Relaxed structures from a DFT study of these cases:
- an O vacancy near the interface of amorphous Al2O3 on amorphous InGa3Zn2O8
- an O vacancy with added N near the interface of amorphous Al2O3 on amorphous InGa3Zn2O8

They can include metastable forms and reference structures, such as a clean host or a free molecule. Learned potentials proposed many of the starting structures, and made any amorphous part.

A periodic cell (Al52Ga30In10NO157Zn20, net moment 1 μB), relaxed in HSE06:
270
Lattice="11 0 0 0 11 0 0 0 25.3497" pbc="T T T"
Ga 8.378 3.953 0.208
O 7.874 9.365 0.225
O 0.287 9.901 0.275
In 2.534 3.901 0.391
Zn 7.543 0.304 0.69
Zn 3.582 0.705 0.668
O 5.617 7.197 0.702
Ga 5.548 5.241 0.928
Ga 9.592 9.089 0.929
Ga 3.448 7.336 0.968
O 3.692 5.469 1.109
O 8.953 5.506 1.142
O 5.783 3.189 1.179
In 10.987 6.194 1.241
O 1.522 7.719 1.174
O 8.995 2.878 1.58
O 0.352 0.997 1.726
O 2.965 2.323 1.679
Zn 10.947 2.885 1.658
O 3.287 10.152 1.752
Zn 1.45 9.699 1.887
O 9.004 10.548 2.143
O 6.304 0.368 2.192
O 9.902 7.816 2.343
O 0.733 4.495 2.362
Ga 6.077 2.117 2.599
O 3.948 7.837 2.727
O 6.015 5.524 2.756
Zn 8.327 6.454 2.76
Ga 10.319 0.388 3.137
O 7.26 8.034 3.066
Zn 8.695 3.74 3.238
Ga 5.633 7.305 3.267
Ga 2.849 2.045 3.466
Ga 3.871 9.92 3.455
In 7.317 10.031 3.474
O 0.412 9.86 3.615
O 4.684 2.567 3.844
O 7.33 2.482 3.9
Zn 4.799 4.603 3.885
O 0.978 6.755 3.9
Ga 10.742 8.102 3.978
Ga 1.285 4.847 4.087
O 2.892 0.387 4.158
O 10.067 1.842 4.286
O 8.728 5.286 4.292
Zn 2.838 7.155 4.261
O 5.445 9.786 4.383
O 1.79 2.986 4.593
O 3.135 5.235 4.646
O 8.663 10.693 4.949
O 2.989 8.931 4.997
O 5.179 7.233 5.105
Ga 8.361 1.556 5.169
Zn 1.64 10.352 5.157
Ga 5.518 2.497 5.542
O 5.959 4.293 5.594
O 10.101 8.062 5.67
O 0.574 4.743 5.842
Zn 10.752 2.941 5.88
Ga 4.639 8.851 5.932
O 6.687 1.187 6.044
In 7.863 5.021 6.2
Zn 4.868 5.88 6.383
O 8.792 2.902 6.46
In 2.479 3.879 6.528
Zn 10.831 6.386 6.641
O 4.103 2.465 6.734
In 9.218 9.627 6.723
O 0.73 10.289 6.804
O 4.598 10.45 6.962
O 7.195 9.232 7.285
Ga 6.365 10.852 7.279
O 1.005 2.525 7.479
O 9.236 5.776 7.465
O 6.365 6.044 7.633
O 1.361 7.099 7.632
O 3.697 5.101 7.704
O 4.292 8.071 7.735
Zn 1.511 0.664 7.88
O 9.018 0.336 8.03
Ga 0.966 8.807 7.961
Ga 4.51 1.944 8.44
In 8.131 2.246 8.445
O 6.2 1.174 8.63
O 10.186 8.975 8.579
Ga 3.94 9.804 8.634
Zn 2.994 6.712 8.709
In 6.229 7.847 8.768
O 3.236 0.735 8.883
Ga 5.497 4.847 8.918
O 7.173 4.008 9.036
O 2.19 9.464 9.128
Zn 8.86 5.167 9.233
Ga 0.434 2.792 9.276
O 9.698 3.262 9.504
O 0.392 0.895 9.706
O 4.53 3.312 9.652
O 5.486 9.688 9.705
Ga 9.739 10.946 9.746
O 1.662 4.056 9.817
O 4.863 6.311 9.911
O 7.831 7.298 9.96
Ga 9.534 7.955 9.975
O 10.183 6.303 10.336
Zn 2.235 0.179 10.535
Zn 6.433 0.297 10.458
O 8.327 1.028 10.486
Ga 3.104 3.386 10.819
O 2.328 6.935 10.808
O 9.789 9.511 11.044
In 0.818 5.472 11.212
O 2.368 1.887 11.533
In 9.139 2.631 11.64
Zn 7.729 6.315 11.71
Ga 4.266 6.42 11.699
N 3.068 9.928 11.725
O 10.936 3.642 11.941
O 5.514 1.025 11.998
O 3.551 4.681 12.045
O 8.176 4.489 12.139
Ga 2.195 8.337 12.094
O 5.967 6.944 12.334
Zn 4.628 10.405 12.681
O 10.27 1.198 12.837
Ga 1.12 1.47 12.854
Ga 9.836 9.09 12.874
O 8.415 7.879 12.959
O 0.557 8.23 13.033
O 3.472 7.429 13.125
O 0.712 5.598 13.345
Ga 6.18 1.963 13.374
O 1.669 10.872 13.486
O 8.016 2.17 13.62
Ga 6.67 8.136 13.558
O 5.976 3.743 13.7
Al 0.06 4.021 13.669
Al 7.838 4.115 13.835
Zn 4.088 4.19 13.785
O 6.233 9.96 13.755
O 1.27 2.817 14.072
Al 0.684 7 14.344
O 9.662 10.035 14.436
Ga 9.442 0.98 14.559
O 9.557 4.047 14.597
O 7.497 5.62 14.8
Al 3.711 7.472 14.935
O 5.477 1.376 15.056
O 4.192 5.689 15.107
O 5.771 7.583 15.125
O 3.359 9.308 15.108
Al 1.958 10.45 15.119
Al 6.402 10.862 15.303
O 2.058 6.773 15.367
O 10.294 7.267 15.351
O 3.286 3.417 15.505
Al 5.881 5.755 15.654
O 8.006 0.378 15.846
Al 1.45 2.487 15.841
Al 8.74 6.495 15.789
O 10.531 1.894 15.893
Al 2.542 5.097 15.921
Al 9.945 8.994 15.936
O 2.293 0.932 16.011
O 0.858 4.251 16.142
O 8.259 8.238 16.096
O 0.662 9.629 16.057
Al 4.789 2.692 16.157
Al 9.88 3.571 16.394
O 5.852 4.097 16.501
O 5.736 9.802 16.51
Al 4.066 9.38 16.747
Al 6.594 8.213 16.752
O 8.158 2.848 16.946
O 9.025 5.161 16.945
O 4.069 7.66 17
O 6.744 6.366 17.179
Al 8.031 1.183 17.444
Al 7.376 4.375 17.381
O 4.379 1.91 17.642
O 2.693 5.289 17.655
O 2.912 10.196 17.663
O 1.61 2.502 17.802
Al 1.164 9.608 17.784
Al 2.743 1.012 17.915
O 10.25 9.096 18.127
O 10.377 3.45 18.229
Al 1.232 4.325 18.246
Al 2.921 6.971 18.157
O 1.465 7.949 18.248
O 6.611 0.598 18.317
O 9.429 0.793 18.456
O 6.898 8.525 18.472
O 0.939 0.185 18.607
Al 10.991 1.79 18.555
O 0.184 5.728 18.579
Al 7.321 6.824 18.937
Al 9.542 5.049 18.966
Al 10.819 7.425 18.962
O 7.581 4.764 19.093
O 9.061 6.853 19.087
Al 5.213 1.537 19.202
Al 9.543 10.244 19.346
Al 6.454 10.055 19.401
O 4.792 9.354 19.639
O 3.482 0.923 19.663
O 3.544 6.807 19.778
O 1.94 4.245 20.036
O 6.035 2.899 20.121
O 6.035 6.43 20.092
O 8.047 10.069 20.218
O 0.539 1.883 20.268
Al 1.053 0.139 20.487
Al 6.215 4.689 20.522
O 5.807 0.456 20.614
Al 4.981 7.829 20.626
O 2.171 9.733 20.595
O 9.857 4.702 20.689
O 0.259 7.486 20.68
Al 3.844 10.455 20.671
Al 3.008 5.478 20.785
O 10.506 10.324 20.788
Al 1.387 3.041 21.22
O 4.438 4.59 21.372
Al 6.654 1.81 21.469
Al 0.13 5.816 21.536
Al 1.806 8.137 21.528
O 6.331 8.594 21.582
O 1.891 6.246 21.909
O 3.673 8.213 21.877
Al 7.693 9.567 21.883
O 8.327 2.345 21.969
O 7.258 4.875 22.028
Al 8.939 4.205 22.142
O 2.759 2.442 22.236
O 1.088 0.383 22.282
O 0.514 3.992 22.387
O 3.996 10.933 22.472
Al 4.208 3.377 22.641
Al 10.704 10.169 22.597
O 9.176 9.055 22.722
O 7.19 0.099 22.836
O 5.699 2.443 22.831
O 9.879 6.033 22.782
Al 2.561 0.822 23.032
O 0.89 8.813 23.036
Al 6.65 5.781 23.43
O 5.081 6.406 23.421
Al 8.519 1.356 23.454
Al 9.335 7.476 23.55
Al 4.295 7.928 23.469
Al 5.459 10.818 23.507
O 10.02 0.475 23.874
O 9.323 3.769 23.929
O 7.658 7.12 24.023
Al 0.089 3.979 24.056
O 5.47 9.156 24.127
O 4.108 3.482 24.401
O 2.969 8.04 24.628
O 2.153 0.567 24.689
Al 5.765 2.587 24.753
O 6.705 4.599 24.818
Al 1.132 8.396 24.778
O 5.167 0.863 24.895
O 7.578 1.905 24.855
O 0.97 5.154 25.014
O 10.342 7.712 24.997
Al 6.659 8.203 25.048
O 0.564 2.604 25.06
Al 0.442 0.76 25.213

A periodic cell (Al52Ga30In10NO157Zn20, net moment 1 μB), relaxed in HSE06:
270
Lattice="11 0 0 0 11 0 0 0 25.3497" pbc="T T T"
Ga 8.374 3.936 0.209
O 7.867 9.364 0.22
O 0.282 9.902 0.268
In 2.533 3.899 0.383
Zn 7.519 0.304 0.682
Zn 3.591 0.697 0.663
O 5.627 7.189 0.715
Ga 5.545 5.235 0.933
Ga 9.585 9.09 0.918
Ga 3.435 7.329 0.972
O 3.688 5.465 1.106
O 8.943 5.493 1.139
O 5.784 3.186 1.184
In 10.972 6.194 1.224
O 1.511 7.716 1.169
O 8.988 2.865 1.589
Zn 10.937 2.889 1.643
O 0.345 1.001 1.72
O 2.966 2.318 1.667
O 3.279 10.144 1.745
Zn 1.442 9.694 1.878
O 8.985 10.546 2.138
O 6.283 0.364 2.188
O 0.728 4.497 2.339
O 9.878 7.807 2.323
Ga 6.049 2.11 2.608
O 3.93 7.827 2.729
O 5.994 5.511 2.768
Zn 8.309 6.429 2.76
Ga 10.296 0.397 3.117
O 7.249 8.014 3.085
Zn 8.678 3.699 3.255
Ga 5.616 7.294 3.27
Ga 2.825 2.041 3.451
Ga 3.854 9.911 3.451
In 7.295 10.018 3.459
O 0.379 9.854 3.588
O 4.655 2.56 3.85
O 7.29 2.464 3.923
Zn 4.776 4.599 3.903
O 0.953 6.755 3.889
Ga 10.71 8.098 3.957
O 2.868 0.383 4.142
Ga 1.258 4.846 4.067
O 10.013 1.831 4.283
O 8.693 5.255 4.298
Zn 2.812 7.155 4.272
O 5.426 9.779 4.376
O 1.758 2.982 4.568
O 3.101 5.23 4.654
O 2.968 8.933 4.995
O 8.602 10.682 4.962
O 5.149 7.223 5.106
Zn 1.605 10.342 5.113
Ga 8.308 1.534 5.197
Ga 5.464 2.479 5.559
O 5.898 4.279 5.617
O 10.035 8.045 5.635
Zn 10.695 2.94 5.848
O 0.519 4.727 5.807
Ga 4.63 8.851 5.932
O 6.641 1.195 6.107
In 7.803 4.991 6.197
Zn 4.808 5.901 6.409
O 8.752 2.873 6.486
In 2.437 3.897 6.506
Zn 10.745 6.357 6.589
O 4.032 2.457 6.732
In 9.11 9.581 6.707
O 0.628 10.304 6.726
O 4.55 10.454 6.953
O 7.092 9.193 7.25
Ga 6.317 10.842 7.34
O 0.948 2.524 7.438
O 9.178 5.743 7.461
O 1.308 7.077 7.507
Zn 1.493 0.67 7.734
O 3.626 5.114 7.721
O 6.31 6.026 7.651
O 4.244 8.048 7.725
Ga 0.874 8.776 7.824
O 8.856 0.277 8.067
Ga 4.425 1.921 8.44
In 8.035 2.226 8.473
O 10.12 8.902 8.503
Ga 3.871 9.791 8.6
O 6.109 1.158 8.689
Zn 2.871 6.716 8.709
In 6.163 7.835 8.784
O 3.122 0.729 8.853
Ga 5.433 4.843 8.925
O 2.103 9.439 8.972
O 7.109 3.995 9.051
Ga 0.359 2.771 9.214
Zn 8.764 5.142 9.227
O 9.635 3.231 9.524
O 4.472 3.309 9.628
O 0.254 0.892 9.658
O 5.412 9.688 9.67
O 1.602 3.979 9.836
Ga 9.603 10.936 9.768
Ga 9.488 7.934 9.936
O 4.843 6.31 9.952
O 7.771 7.333 9.972
Zn 1.887 0.056 10.351
O 10.048 6.253 10.363
O 8.224 1.006 10.547
Zn 6.293 0.244 10.55
O 2.11 6.885 10.661
Ga 3.082 3.38 10.825
O 9.786 9.491 11.007
In 0.71 5.412 11.18
O 2.458 1.808 11.539
N 2.811 9.883 11.511
In 9.138 2.579 11.669
Zn 7.843 6.316 11.75
Ga 4.44 6.364 11.764
O 10.966 3.544 11.995
O 3.599 4.662 12.046
Ga 2.16 8.224 11.954
O 5.379 1.08 12.055
O 8.221 4.457 12.157
O 6.078 6.915 12.405
Zn 3.757 0.203 12.513
O 10.329 1.096 12.838
Ga 1.115 1.552 12.827
Ga 9.856 9.094 12.862
O 3.489 7.414 13.007
O 8.495 7.846 12.966
O 0.599 8.281 13.042
O 0.629 5.629 13.304
Ga 6.224 1.878 13.431
O 2.026 0.1 13.543
Ga 6.74 8.24 13.548
O 8.064 2.11 13.619
O 6.027 3.682 13.714
Al 0.072 4.038 13.716
Zn 4.146 4.146 13.785
Al 7.852 4.098 13.848
O 6.565 10.034 13.784
O 1.309 2.85 14.083
Al 0.699 7.023 14.322
O 9.733 10.024 14.444
Ga 9.475 0.943 14.59
O 9.562 4.017 14.616
O 7.532 5.609 14.809
Al 3.757 7.48 14.838
O 4.236 5.698 15.049
O 5.543 1.361 15.122
O 5.797 7.607 15.101
O 3.396 9.28 15.103
Al 2.053 10.471 15.163
O 2.11 6.768 15.288
Al 6.502 10.839 15.32
O 10.344 7.271 15.38
O 3.334 3.423 15.509
Al 5.912 5.785 15.638
Al 8.774 6.504 15.788
O 8.093 0.375 15.908
O 10.576 1.898 15.9
Al 1.488 2.508 15.855
Al 2.59 5.113 15.901
Al 9.987 8.999 15.955
O 0.717 9.656 16.042
O 2.334 0.959 16.055
O 0.894 4.272 16.12
O 8.298 8.239 16.101
Al 4.836 2.697 16.177
Al 9.89 3.563 16.407
O 5.872 4.125 16.501
O 5.776 9.805 16.521
Al 6.627 8.219 16.745
Al 4.114 9.352 16.738
O 8.175 2.863 16.961
O 9.057 5.169 16.95
O 4.124 7.644 17.02
O 6.779 6.378 17.172
Al 7.396 4.404 17.375
Al 8.065 1.203 17.479
O 2.72 5.305 17.638
O 2.96 10.197 17.639
O 4.406 1.94 17.668
O 1.641 2.527 17.813
Al 1.211 9.62 17.774
Al 2.779 1.023 17.925
O 10.284 9.113 18.104
O 10.405 3.458 18.226
Al 1.265 4.342 18.241
Al 2.96 6.979 18.159
O 1.498 7.957 18.234
O 6.638 0.612 18.333
O 9.464 0.811 18.484
O 6.929 8.534 18.471
O 0.987 0.196 18.601
Al 0.028 1.801 18.557
O 0.213 5.737 18.575
Al 7.348 6.835 18.936
Al 10.851 7.434 18.95
Al 9.567 5.061 18.955
O 7.601 4.783 19.09
O 9.091 6.868 19.08
Al 5.239 1.547 19.213
Al 9.565 10.246 19.342
Al 6.478 10.062 19.392
O 4.821 9.358 19.649
O 3.507 0.924 19.67
O 3.562 6.814 19.788
O 1.96 4.258 20.037
O 6.059 2.911 20.129
O 6.058 6.443 20.093
O 8.069 10.072 20.219
O 0.567 1.884 20.27
Al 1.08 0.141 20.484
Al 6.237 4.701 20.519
O 5.83 0.464 20.625
Al 5.005 7.835 20.634
O 2.197 9.735 20.592
O 9.874 4.709 20.68
O 0.285 7.492 20.67
Al 3.87 10.459 20.676
Al 3.026 5.487 20.793
O 10.535 10.317 20.777
Al 1.404 3.05 21.217
O 4.457 4.598 21.377
Al 6.671 1.823 21.474
Al 0.146 5.824 21.526
Al 1.826 8.141 21.525
O 6.347 8.596 21.603
O 1.903 6.25 21.915
O 3.689 8.216 21.882
Al 7.708 9.574 21.884
O 8.344 2.35 21.972
O 7.274 4.881 22.029
Al 8.959 4.218 22.139
O 2.772 2.447 22.235
O 1.105 0.381 22.28
O 0.52 3.993 22.382
O 4.011 10.938 22.477
Al 4.221 3.381 22.64
Al 10.721 10.169 22.589
O 9.191 9.057 22.717
O 7.207 0.098 22.848
O 5.712 2.45 22.835
O 9.888 6.037 22.769
Al 2.574 0.826 23.031
O 0.904 8.814 23.031
Al 6.657 5.776 23.433
O 5.09 6.407 23.433
Al 8.531 1.359 23.455
Al 9.338 7.476 23.539
Al 4.3 7.926 23.477
Al 5.473 10.813 23.508
O 10.033 0.479 23.867
O 9.33 3.779 23.931
O 7.666 7.114 24.026
Al 0.094 3.982 24.05
O 5.47 9.155 24.138
O 4.112 3.48 24.4
O 2.969 8.035 24.632
O 2.159 0.568 24.687
Al 5.771 2.593 24.754
O 6.701 4.589 24.818
Al 1.132 8.394 24.772
O 5.184 0.862 24.897
O 7.589 1.913 24.856
O 0.974 5.159 25.004
O 10.342 7.712 24.986
Al 6.659 8.193 25.048
O 0.568 2.606 25.054
Al 0.446 0.761 25.205

A periodic cell (Al52Ga30In10NO157Zn20, charge -1), relaxed in HSE06:
270
Lattice="11 0 0 0 11 0 0 0 25.3497" pbc="T T T"
Ga 8.331 3.94 0.227
O 7.829 9.355 0.206
O 0.24 9.898 0.275
In 2.5 3.906 0.408
Zn 7.49 0.301 0.716
Zn 3.558 0.653 0.679
O 5.569 7.192 0.693
Ga 9.537 9.088 0.923
Ga 5.507 5.266 0.983
Ga 3.409 7.349 1.039
O 3.648 5.474 1.133
O 8.88 5.504 1.131
O 5.75 3.195 1.212
In 10.914 6.196 1.212
O 1.471 7.717 1.188
O 8.933 2.858 1.6
O 0.266 0.99 1.742
O 2.925 2.289 1.657
Zn 10.884 2.881 1.653
O 3.238 10.111 1.784
Zn 1.387 9.697 1.896
O 8.896 10.538 2.129
O 6.206 0.333 2.196
O 0.681 4.503 2.305
O 9.795 7.789 2.308
Ga 5.967 2.081 2.617
O 5.915 5.549 2.835
Zn 8.207 6.388 2.767
O 3.888 7.828 2.829
Ga 10.181 0.394 3.139
O 7.169 7.983 3.201
Zn 8.65 3.581 3.327
Ga 2.764 2.006 3.442
Ga 5.536 7.291 3.508
Ga 3.778 9.853 3.517
In 7.185 10.001 3.505
O 0.283 9.841 3.558
O 4.584 2.518 3.853
Zn 4.707 4.549 3.923
O 0.901 6.776 3.901
Ga 10.624 8.085 3.942
O 7.178 2.4 3.975
Ga 1.199 4.851 4.035
O 2.783 0.35 4.149
O 9.874 1.873 4.263
O 8.615 5.197 4.284
Zn 2.747 7.153 4.423
O 1.669 2.958 4.511
O 5.332 9.755 4.479
O 3.024 5.21 4.585
O 8.587 10.676 4.899
O 2.88 8.95 5.129
Zn 1.474 10.343 5.092
Ga 8.19 1.476 5.268
O 5.003 7.233 5.313
Ga 5.452 2.4 5.558
O 5.846 4.234 5.62
O 9.907 8.009 5.598
O 0.411 4.713 5.743
Zn 10.582 2.931 5.845
Ga 4.523 8.923 6.137
O 6.559 1.069 6.178
In 7.761 4.952 6.191
In 2.325 3.807 6.449
O 8.644 2.852 6.516
Zn 4.739 5.761 6.52
Zn 10.689 6.358 6.535
O 0.325 10.378 6.582
O 3.984 2.436 6.673
In 9.031 9.581 6.668
O 7.016 9.106 7.144
O 0.837 2.45 7.335
O 4.465 10.44 7.279
O 9.137 5.735 7.439
O 1.184 7.191 7.462
Zn 1.579 0.615 7.609
O 3.325 5.138 7.609
Ga 6.274 10.758 7.638
O 6.287 5.876 7.709
Ga 0.767 8.897 7.698
O 4.201 8.003 7.985
O 8.664 0.216 8.1
Ga 4.379 1.999 8.411
In 8.052 2.227 8.537
O 10.063 8.987 8.528
O 2.052 9.871 8.497
Zn 2.716 6.666 8.623
In 6.26 7.769 8.748
O 6.068 1.298 8.756
O 2.797 1.383 8.981
Ga 3.874 9.582 9.044
Ga 0.477 2.667 9.175
Ga 5.708 4.826 9.193
Zn 8.985 5.094 9.23
O 7.32 4.002 9.332
O 9.754 3.193 9.484
O 5.793 9.775 9.518
O 4.556 3.422 9.602
Ga 9.593 10.886 9.74
O 0.195 0.862 9.753
O 1.626 3.962 9.823
Ga 9.536 7.925 9.946
O 7.836 7.288 9.987
O 5.041 6.306 10.052
Zn 1.924 0.128 10.275
O 10.18 6.268 10.32
Zn 6.394 0.307 10.597
O 8.279 1.03 10.569
O 2.16 6.922 10.566
Ga 3.12 3.345 10.754
N 3.171 9.79 10.925
O 9.787 9.475 11.023
In 0.823 5.413 11.171
O 2.537 1.827 11.629
In 9.216 2.6 11.639
Zn 7.861 6.299 11.752
Ga 4.489 6.367 11.798
Ga 2.299 8.367 11.771
O 0.015 3.571 11.992
O 3.591 4.676 12.016
O 5.404 1.048 12.067
O 8.284 4.462 12.179
Zn 3.731 0.104 12.283
O 6.126 6.894 12.485
O 10.373 1.128 12.876
Ga 1.174 1.526 12.859
O 3.518 7.5 12.949
O 0.716 8.33 12.935
Ga 9.922 9.085 12.853
O 8.567 7.819 12.99
O 0.703 5.637 13.289
Ga 6.24 1.866 13.43
O 2.07 10.996 13.452
O 8.087 2.121 13.636
Ga 6.818 8.24 13.57
O 6.039 3.674 13.694
Al 0.109 4.054 13.698
Zn 4.15 4.128 13.746
Al 7.879 4.077 13.847
O 6.645 10.03 13.803
O 1.322 2.848 14.101
Al 0.793 7.077 14.232
O 9.772 10.025 14.434
Ga 9.502 0.954 14.591
O 9.608 4.049 14.624
O 7.559 5.591 14.816
Al 3.799 7.502 14.785
O 4.268 5.715 14.999
O 5.586 1.364 15.137
O 5.835 7.616 15.113
O 3.454 9.285 15.099
Al 2.103 10.466 15.113
O 2.159 6.798 15.259
O 10.413 7.289 15.291
Al 6.541 10.844 15.329
O 3.362 3.442 15.5
Al 5.934 5.795 15.625
Al 8.861 6.485 15.71
O 8.133 0.38 15.92
O 10.597 1.911 15.928
Al 1.512 2.519 15.86
Al 2.625 5.139 15.887
Al 10.034 8.991 15.925
O 2.353 0.959 16.015
O 0.767 9.651 16.017
O 0.934 4.29 16.142
O 8.355 8.198 16.093
Al 4.864 2.708 16.163
Al 9.914 3.579 16.408
O 5.89 4.135 16.488
O 5.823 9.803 16.529
Al 6.676 8.208 16.743
Al 4.157 9.349 16.738
O 9.091 5.197 16.944
O 8.194 2.89 16.963
O 4.161 7.651 17.048
O 6.774 6.372 17.188
Al 7.414 4.444 17.359
Al 8.086 1.226 17.479
O 2.748 5.324 17.632
O 2.996 10.207 17.625
O 4.426 1.95 17.654
O 1.669 2.526 17.802
Al 1.246 9.627 17.751
Al 2.804 1.026 17.906
O 10.306 9.119 18.087
O 10.432 3.471 18.224
Al 1.28 4.356 18.215
Al 2.987 6.992 18.168
O 1.521 7.97 18.236
O 6.657 0.627 18.335
O 9.48 0.819 18.486
Al 0.049 1.804 18.535
O 6.963 8.541 18.47
O 1.008 0.196 18.586
O 0.231 5.753 18.572
Al 7.36 6.835 18.94
Al 10.868 7.449 18.947
Al 9.584 5.075 18.953
O 7.617 4.794 19.086
O 9.107 6.879 19.095
Al 5.253 1.559 19.204
Al 9.571 10.246 19.331
Al 6.49 10.066 19.384
O 3.525 0.935 19.654
O 4.836 9.36 19.66
O 3.561 6.821 19.808
O 1.953 4.263 20.036
O 6.063 2.921 20.131
O 6.063 6.449 20.097
O 8.075 10.087 20.222
O 0.574 1.882 20.255
Al 1.083 0.141 20.476
Al 6.239 4.708 20.521
O 5.829 0.473 20.625
O 2.212 9.749 20.596
O 9.875 4.714 20.678
O 0.297 7.502 20.67
Al 5.007 7.838 20.657
Al 3.885 10.48 20.674
Al 3.019 5.487 20.799
O 10.543 10.305 20.766
Al 1.386 3.055 21.214
O 4.447 4.593 21.378
Al 6.657 1.835 21.486
Al 0.137 5.835 21.526
Al 1.83 8.151 21.533
O 6.353 8.597 21.61
O 1.894 6.244 21.926
O 3.681 8.22 21.902
Al 7.702 9.588 21.885
O 8.33 2.354 21.987
O 7.265 4.881 22.037
Al 8.959 4.233 22.148
O 2.75 2.451 22.24
O 1.089 0.386 22.275
O 0.485 3.977 22.389
O 3.999 10.955 22.478
Al 10.714 10.171 22.586
Al 4.199 3.387 22.65
O 9.183 9.06 22.715
O 5.691 2.457 22.846
O 9.864 6.044 22.756
O 7.186 0.102 22.857
Al 2.552 0.829 23.04
O 0.9 8.82 23.039
Al 6.63 5.763 23.445
O 5.069 6.404 23.408
Al 8.505 1.361 23.472
Al 9.309 7.476 23.538
Al 4.266 7.915 23.506
Al 5.452 10.819 23.521
O 10.011 0.48 23.867
O 9.301 3.791 23.949
O 7.639 7.107 24.028
Al 0.07 3.965 24.061
O 5.437 9.157 24.139
O 4.076 3.483 24.41
O 2.124 0.55 24.693
O 2.945 8.03 24.667
Al 5.735 2.605 24.774
O 6.652 4.586 24.837
Al 1.11 8.392 24.787
O 5.145 0.869 24.906
O 7.553 1.906 24.871
O 0.942 5.154 25
O 10.319 7.708 24.979
Al 6.623 8.186 25.044
O 0.533 2.593 25.068
Al 0.41 0.753 25.223
